Relaxed structures: I-42m Cu2ZnGeS4(001) on Fm-3m K2S(110)

4 cells of Cu2ZnGeS4(001) on 3 of K2S(110), with [1-10] along [001]; the film is strained by +5.0% and −1.0% in the plane and −2.5% along its normal. The learned potential PET-MAD placed the film on the substrate, for up to three pairs of terminations. DFT then relaxed up to 6 Å on each side of the interface, with the rest of the substrate held and the rest of the film rigid, and the same atoms of each slab alone.

The interface (40 Cu, 20 Ge, 42 K, 101 S and 20 Zn atoms), relaxed in r2SCAN+rVV10:
223
Lattice="0 7.3655 0 -15.6245 0 0 0 0 56" pbc="T T F"
K -13.023 1.71 6.918
K -7.815 1.71 6.918
K -2.607 1.71 6.918
K -13.023 5.657 6.917
K -7.815 5.657 6.917
K -2.607 5.657 6.917
S -10.42 7.364 7.085
S -5.212 7.364 7.085
S -0.004 7.364 7.085
S -13.026 3.683 9.433
S -7.818 3.683 9.433
S -2.61 3.683 9.433
K -10.42 1.86 9.546
K -5.211 1.86 9.546
K -0.003 1.86 9.546
K -10.419 5.505 9.55
K -5.211 5.505 9.55
K -0.003 5.505 9.55
S -10.416 0 12.097
S -5.208 0 12.097
S 0 0 12.097
K -13.02 1.841 12.097
K -7.812 1.841 12.097
K -2.604 1.841 12.097
K -13.02 5.524 12.097
K -7.812 5.524 12.097
K -2.604 5.524 12.097
K -10.416 1.841 14.701
K -5.208 1.841 14.701
K 0 1.841 14.701
S -13.02 3.683 14.701
S -7.812 3.683 14.701
S -2.604 3.683 14.701
K -10.416 5.524 14.701
K -5.208 5.524 14.701
K 0 5.524 14.701
S -10.416 0 17.305
S -5.208 0 17.305
S 0 0 17.305
K -13.02 1.841 17.305
K -7.812 1.841 17.305
K -2.604 1.841 17.305
K -13.02 5.524 17.305
K -7.812 5.524 17.305
K -2.604 5.524 17.305
K -0.011 1.897 19.765
K -15.615 5.463 19.763
K -10.454 1.848 19.884
K -5.163 1.909 19.871
K -10.463 5.455 19.87
K -5.17 5.519 19.884
S -13.009 3.656 19.956
S -7.812 3.683 19.969
S -2.617 3.707 19.953
S -0.002 7.361 22.099
S -5.168 0.076 22.358
S -10.455 7.289 22.355
K -7.861 1.758 22.5
K -7.764 5.609 22.498
K -13.178 1.786 22.561
K -2.373 1.85 22.588
K -13.246 5.516 22.594
K -2.454 5.573 22.562
Cu -4.478 0.072 24.425
Cu -11.138 7.316 24.424
Cu -15.621 3.694 25.327
S -0.141 1.615 25.511
S -11.633 1.871 25.545
S -3.814 1.924 25.514
Cu -7.808 3.693 25.486
S -11.796 5.459 25.515
S -3.977 5.514 25.546
S -15.468 5.773 25.512
S -7.928 1.609 25.625
S -7.682 5.776 25.624
Zn -13.652 1.842 26.818
Zn -5.775 1.851 26.832
Zn -9.835 5.532 26.832
Zn -1.957 5.541 26.817
Ge -9.845 1.801 26.878
Ge -1.997 1.81 26.851
Ge -13.612 5.572 26.852
Ge -5.765 5.581 26.877
S -1.95 0.035 28.236
S -9.764 3.621 28.221
S -1.939 3.632 28.205
S -13.672 3.75 28.206
S -5.846 3.761 28.221
S -13.66 7.347 28.235
S -9.783 0.027 28.256
S -5.828 7.355 28.256
Cu -15.617 0.004 29.408
Cu -11.728 0.009 29.428
Cu -7.805 0.004 29.406
Cu -3.883 0.01 29.428
Cu -15.618 3.692 29.401
Cu -11.725 3.688 29.401
Cu -7.805 3.692 29.403
Cu -3.886 3.687 29.4
S -15.54 1.846 30.749
S -7.728 1.846 30.749
S -11.634 5.528 30.749
S -3.822 5.528 30.749
S -11.788 1.851 30.756
S -3.976 1.851 30.756
S -7.882 5.534 30.756
S -0.07 5.534 30.756
Ge -13.667 1.852 32.031
Zn -9.756 1.853 32.026
Ge -5.854 1.852 32.031
Zn -1.944 1.853 32.026
Zn -13.662 5.535 32.026
Ge -9.761 5.535 32.031
Zn -5.85 5.535 32.026
Ge -1.948 5.535 32.031
S -13.667 0.065 33.392
S -5.854 0.065 33.392
S -13.662 3.641 33.389
S -5.85 3.641 33.389
S -9.761 3.748 33.392
S -1.948 3.748 33.392
S -9.756 7.324 33.389
S -1.944 7.324 33.389
Cu -15.623 0.01 34.58
Cu -11.711 0.002 34.573
Cu -7.81 0.01 34.58
Cu -3.899 0.002 34.573
Cu -15.617 3.685 34.573
Cu -11.716 3.693 34.58
Cu -7.805 3.685 34.573
Cu -3.904 3.693 34.58
S -11.634 1.846 35.908
S -3.822 1.846 35.908
S -7.882 1.851 35.914
S -0.07 1.851 35.914
S -15.54 5.528 35.908
S -11.788 5.534 35.914
S -7.728 5.528 35.908
S -3.976 5.534 35.914
Zn -13.662 1.853 37.185
Ge -9.761 1.852 37.189
Zn -5.85 1.853 37.185
Ge -1.948 1.852 37.189
Ge -13.667 5.535 37.189
Zn -9.756 5.535 37.185
Ge -5.854 5.535 37.189
Zn -1.944 5.535 37.185
S -9.756 3.641 38.548
S -1.944 3.641 38.548
S -13.662 7.324 38.548
S -5.85 7.324 38.548
S -9.761 0.065 38.55
S -1.948 0.065 38.55
S -13.667 3.748 38.55
S -5.854 3.748 38.55
Cu -15.617 0.002 39.731
Cu -11.716 0.01 39.739
Cu -7.805 0.002 39.731
Cu -3.904 0.01 39.739
Cu -15.623 3.693 39.739
Cu -11.711 3.685 39.731
Cu -7.81 3.693 39.739
Cu -3.899 3.685 39.731
S -15.54 1.846 41.066
S -7.728 1.846 41.066
S -11.788 1.851 41.072
S -3.976 1.851 41.072
S -11.634 5.528 41.066
S -7.882 5.534 41.072
S -3.822 5.528 41.066
S -0.07 5.534 41.072
Ge -13.667 1.852 42.347
Zn -9.756 1.853 42.343
Ge -5.854 1.852 42.347
Zn -1.944 1.853 42.343
Zn -13.662 5.535 42.343
Ge -9.761 5.535 42.347
Zn -5.85 5.535 42.343
Ge -1.948 5.535 42.347
S -13.667 0.065 43.708
S -5.854 0.065 43.708
S -13.662 3.641 43.706
S -5.85 3.641 43.706
S -9.761 3.748 43.708
S -1.948 3.748 43.708
S -9.756 7.324 43.706
S -1.944 7.324 43.706
Cu -15.621 0.008 44.907
Cu -11.712 0.003 44.883
Cu -7.809 0.008 44.907
Cu -3.899 0.003 44.883
Cu -15.618 3.685 44.883
Cu -11.715 3.691 44.907
Cu -7.806 3.685 44.883
Cu -3.903 3.691 44.907
S -11.636 1.838 46.222
S -3.824 1.838 46.222
S -7.883 1.859 46.227
S -0.071 1.859 46.227
S -15.542 5.521 46.222
S -11.789 5.542 46.227
S -7.73 5.521 46.222
S -3.977 5.542 46.227
Zn -13.663 1.848 47.545
Ge -9.762 1.847 47.525
Zn -5.851 1.848 47.545
Ge -1.95 1.847 47.525
Ge -13.668 5.53 47.525
Zn -9.757 5.53 47.545
Ge -5.856 5.53 47.525
Zn -1.945 5.53 47.545
S -9.607 0.076 48.909
S -1.795 0.076 48.909
S -9.915 3.618 48.907
S -2.103 3.618 48.907
S -13.513 3.759 48.909
S -5.701 3.759 48.909
S -13.821 7.301 48.907
S -6.009 7.301 48.907
Cu -11.714 0.008 49.11
Cu -3.902 0.008 49.11
Cu -15.621 3.69 49.11
Cu -7.808 3.69 49.11

The strained slab of I-42m Cu2ZnGeS4(001) alone (40 Cu, 20 Ge, 80 S and 20 Zn atoms), relaxed in r2SCAN+rVV10:
160
Lattice="0 7.3655 0 -15.6245 0 0 0 0 38.4" pbc="T T F"
Cu -11.716 0.009 7.267
Cu -3.904 0.009 7.267
Cu -15.622 3.691 7.267
Cu -7.81 3.691 7.268
S -7.92 1.619 7.536
S -0.108 1.619 7.535
S -11.6 2.08 7.536
S -3.788 2.08 7.536
S -11.826 5.302 7.535
S -4.014 5.302 7.535
S -15.506 5.763 7.536
S -7.694 5.763 7.536
Zn -13.666 1.848 8.816
Zn -5.854 1.848 8.816
Zn -9.76 5.53 8.817
Zn -1.948 5.53 8.816
Ge -9.76 1.847 8.862
Ge -1.948 1.847 8.862
Ge -13.666 5.53 8.862
Ge -5.854 5.53 8.862
S -9.773 0.051 10.231
S -1.96 0.051 10.231
S -9.749 3.643 10.23
S -1.936 3.643 10.23
S -13.679 3.733 10.231
S -5.866 3.733 10.231
S -13.655 7.326 10.23
S -5.842 7.326 10.23
Cu -15.619 0 11.404
Cu -11.713 0.005 11.421
Cu -7.807 0 11.404
Cu -3.901 0.005 11.421
Cu -15.62 3.687 11.421
Cu -11.713 3.682 11.404
Cu -7.807 3.687 11.421
Cu -3.901 3.682 11.404
S -15.545 1.841 12.749
S -7.732 1.841 12.749
S -11.639 5.523 12.749
S -3.826 5.523 12.749
S -11.793 1.846 12.756
S -3.98 1.846 12.756
S -7.887 5.529 12.756
S -0.074 5.529 12.756
Ge -13.671 1.847 14.031
Zn -9.761 1.848 14.026
Ge -5.859 1.847 14.031
Zn -1.948 1.848 14.026
Zn -13.667 5.53 14.026
Ge -9.765 5.53 14.031
Zn -5.854 5.53 14.026
Ge -1.953 5.53 14.031
S -13.671 0.06 15.392
S -5.859 0.06 15.392
S -13.667 3.636 15.389
S -5.855 3.636 15.389
S -9.765 3.743 15.392
S -1.953 3.743 15.392
S -9.761 7.319 15.389
S -1.949 7.319 15.389
Cu -7.815 0.005 16.58
Cu -0.003 0.005 16.58
Cu -15.622 3.68 16.573
Cu -11.721 3.688 16.58
Cu -7.81 3.68 16.573
Cu -3.909 3.688 16.58
Cu -11.716 7.362 16.573
Cu -3.904 7.362 16.573
S -11.639 1.841 17.907
S -7.887 1.846 17.914
S -3.826 1.841 17.907
S -0.074 1.846 17.914
S -15.545 5.523 17.907
S -11.793 5.529 17.914
S -7.732 5.523 17.907
S -3.98 5.529 17.914
Zn -13.667 1.848 19.185
Ge -9.765 1.847 19.189
Zn -5.854 1.848 19.185
Ge -1.953 1.847 19.189
Ge -13.671 5.53 19.189
Zn -9.761 5.53 19.185
Ge -5.859 5.53 19.189
Zn -1.948 5.53 19.185
S -9.765 0.06 20.55
S -1.953 0.06 20.55
S -9.761 3.636 20.548
S -1.949 3.636 20.548
S -13.671 3.743 20.55
S -5.859 3.743 20.55
S -13.667 7.319 20.548
S -5.855 7.319 20.548
Cu -11.721 0.005 21.739
Cu -3.909 0.005 21.739
Cu -11.716 3.68 21.731
Cu -7.815 3.688 21.739
Cu -3.904 3.68 21.731
Cu -0.003 3.688 21.739
Cu -15.622 7.362 21.731
Cu -7.81 7.362 21.731
S -15.545 1.841 23.066
S -11.793 1.846 23.072
S -7.732 1.841 23.066
S -3.98 1.846 23.072
S -11.639 5.523 23.066
S -7.887 5.529 23.072
S -3.826 5.523 23.066
S -0.074 5.529 23.072
Ge -13.671 1.847 24.347
Zn -9.761 1.848 24.343
Ge -5.859 1.847 24.347
Zn -1.948 1.848 24.343
Zn -13.667 5.53 24.343
Ge -9.765 5.53 24.347
Zn -5.854 5.53 24.343
Ge -1.953 5.53 24.347
S -13.671 0.06 25.708
S -5.859 0.06 25.708
S -13.667 3.636 25.706
S -5.855 3.636 25.706
S -9.765 3.743 25.708
S -1.953 3.743 25.708
S -9.761 7.319 25.706
S -1.949 7.319 25.706
Cu -7.813 0.003 26.907
Cu -0.001 0.003 26.907
Cu -15.622 3.68 26.883
Cu -11.719 3.686 26.907
Cu -7.81 3.68 26.883
Cu -3.907 3.686 26.907
Cu -11.716 7.363 26.883
Cu -3.904 7.363 26.883
S -11.641 1.833 28.222
S -3.829 1.833 28.222
S -7.888 1.854 28.227
S -0.076 1.854 28.227
S -15.547 5.516 28.222
S -11.794 5.537 28.227
S -7.735 5.516 28.222
S -3.982 5.537 28.227
Zn -13.668 1.843 29.545
Ge -9.767 1.842 29.525
Zn -5.855 1.843 29.545
Ge -1.954 1.842 29.525
Ge -13.673 5.525 29.525
Zn -9.761 5.525 29.545
Ge -5.861 5.525 29.525
Zn -1.949 5.525 29.545
S -9.612 0.071 30.909
S -1.799 0.071 30.909
S -9.92 3.613 30.907
S -2.107 3.613 30.907
S -13.518 3.754 30.909
S -5.705 3.754 30.909
S -13.826 7.296 30.907
S -6.013 7.296 30.907
Cu -11.719 0.003 31.11
Cu -3.907 0.003 31.11
Cu -7.813 3.685 31.11
Cu -0.001 3.685 31.11
